Relaxed structures from a DFT study of a stack of MoS2, MoS2 and WS2 (bottom to top) in AbA BaB AcA stacking; sites lettered from the bottom, anions in capitals, strained to a common lattice

They can include metastable forms, forms that only their symmetry keeps from distorting, and reference structures, such as a clean host or a free molecule. Many lattices were held, and may come from another functional.

A free-standing sheet (2 Mo, 6 S and 1 W atoms), relaxed in r2SCAN+rVV10:
9
Lattice="2.747 -1.586 0 2.747 1.586 0 0 0 30" pbc="T T F"
S 0 0 7.198
Mo 1.831 0 8.756
S 0 0 10.315
S 1.831 0 13.435
Mo 0 0 14.994
S 1.831 0 16.552
S 0 0 19.671
W 3.663 0 21.236
S 0 0 22.802

A free-standing sheet (2 Mo, 6 S and 1 W atoms), relaxed in rev-vdW-DF2:
9
Lattice="2.7415 -1.5828 0 2.7415 1.5828 0 0 0 30" pbc="T T F"
S 0 0 7.237
Mo 1.828 0 8.807
S 0 0 10.379
S 1.828 0 13.42
Mo 0 0 14.992
S 1.828 0 16.563
S 0 0 19.602
W 3.655 0 21.182
S 0 0 22.763

A free-standing sheet (1 Mo and 2 S atoms), relaxed in optB86b-vdW:
3
Lattice="2.7184 -1.5805 0 2.7184 1.5805 0 0 0 18" pbc="T T F"
S 5.436 0 7.425
Mo 1.814 0 9
S 5.436 0 10.575

A free-standing sheet (2 S and 1 W atoms), relaxed in optB86b-vdW:
3
Lattice="2.7631 -1.5842 0 2.7631 1.5842 0 0 0 18" pbc="T T F"
S 0.001 0 7.425
W 1.841 0 9
S 0.001 0 10.575

A free-standing sheet (2 S and 1 W atoms), relaxed in optB86b-vdW:
3
Lattice="2.7398 -1.5818 0 2.7398 1.5818 0 0 0 18" pbc="T T F"
S 0 0 7.419
W 1.827 0 9
S 0 0 10.581

A free-standing sheet (2 Mo, 6 S and 1 W atoms), relaxed in optB86b-vdW:
9
Lattice="2.7398 -1.5818 0 2.7398 1.5818 0 0 0 30" pbc="T T F"
S 0 0 7.219
Mo 1.827 0 8.79
S 0 0 10.362
S 1.827 0 13.419
Mo 0 0 14.99
S 1.827 0 16.562
S 0 0 19.618
W 3.653 0 21.199
S 0 0 22.78

A free-standing sheet (2 Mo, 6 S and 1 W atoms), relaxed in LDA:
9
Lattice="2.7055 -1.562 0 2.7055 1.562 0 0 0 30" pbc="T T F"
S 0 0 7.394
Mo 1.804 0 8.95
S 0 0 10.508
S 1.804 0 13.431
Mo 0 0 14.989
S 1.804 0 16.546
S 0 0 19.469
W 3.607 0 21.038
S 0 0 22.605
